Relaxed structures: P63/mmc Nb2GaC(10-10) on F-43m CdTe(110)

2 cells of Nb2GaC(10-10) on 3 of CdTe(110), with [1-210] along [001]; the film is strained by +4.4% and +2.3% in the plane and −2.1% along its normal. The learned potential PET-MAD placed the film on the substrate, for up to three pairs of terminations. DFT then relaxed up to 6 Å on each side of the interface, with the rest of the substrate held and the rest of the film rigid, and the same atoms of each slab alone.

The strained slab of P63/mmc Nb2GaC(10-10) alone (20 C, 20 Ga and 40 Nb atoms), relaxed in r2SCAN+rVV10:
80
Lattice="0 6.5269 0 -13.8457 0 0 0 0 26.88" pbc="T T F"
Ga -9.229 1.975 6.73
Ga -9.229 5.238 6.73
Nb -11.358 0.34 7.543
Nb -7.099 0.346 7.545
Nb -11.358 3.604 7.543
Nb -7.099 3.61 7.545
C -12.719 1.975 8.051
C -5.739 1.974 8.053
C -12.719 5.239 8.051
C -5.739 5.237 8.053
Nb -4.61 0.337 8.991
Nb -0.001 0.347 8.989
Nb -4.61 3.6 8.991
Nb -0.001 3.611 8.989
Ga -9.229 0.342 9.286
Ga -9.229 3.606 9.286
Ga -2.306 1.974 9.721
Ga -2.306 5.238 9.721
Nb -11.474 1.981 9.997
Nb -6.983 1.966 9.999
Nb -11.474 5.244 9.997
Nb -6.983 5.229 9.999
C -12.756 0.346 10.813
C -5.702 0.337 10.815
C -12.756 3.61 10.813
C -5.702 3.601 10.815
Ga -9.228 1.973 11.739
Nb -4.508 1.97 11.681
Nb -0.105 1.977 11.68
Ga -9.228 5.237 11.739
Nb -4.508 5.233 11.681
Nb -0.105 5.241 11.68
Ga -2.307 0.345 12.523
Ga -2.307 3.608 12.523
Nb -6.996 0.314 12.574
Nb -11.459 0.368 12.569
Nb -11.459 3.631 12.569
Nb -6.996 3.578 12.574
C -12.69 1.974 13.439
C -5.768 1.973 13.442
C -12.69 5.237 13.439
C -5.768 5.237 13.442
Nb -0.074 0.315 14.31
Nb -4.538 0.365 14.309
Nb -4.538 3.628 14.309
Nb -0.074 3.578 14.31
Ga -9.23 0.347 14.361
Ga -9.23 3.611 14.361
Ga -2.308 1.978 15.147
Ga -2.308 5.242 15.147
Nb -11.442 1.969 15.203
Nb -7.016 1.976 15.206
Nb -11.442 5.232 15.203
Nb -7.016 5.239 15.206
C -12.643 0.337 16.057
C -5.816 0.345 16.057
C -12.643 3.601 16.057
C -5.816 3.608 16.057
Nb -4.533 1.976 16.9
Nb -0.084 1.967 16.902
Nb -4.533 5.24 16.9
Nb -0.084 5.23 16.902
Ga -9.235 1.984 17.056
Ga -9.235 5.248 17.056
Ga -2.31 0.338 17.621
Ga -2.31 3.601 17.621
Nb -11.559 0.337 17.871
Nb -6.899 0.344 17.874
Nb -11.559 3.601 17.871
Nb -6.899 3.608 17.874
C -12.654 1.972 18.826
C -5.801 1.976 18.829
C -12.654 5.236 18.826
C -5.801 5.24 18.829
Nb -4.444 0.344 19.327
Nb -0.172 0.343 19.318
Nb -4.444 3.608 19.327
Nb -0.172 3.607 19.318
Ga -2.31 1.974 20.163
Ga -2.31 5.238 20.163
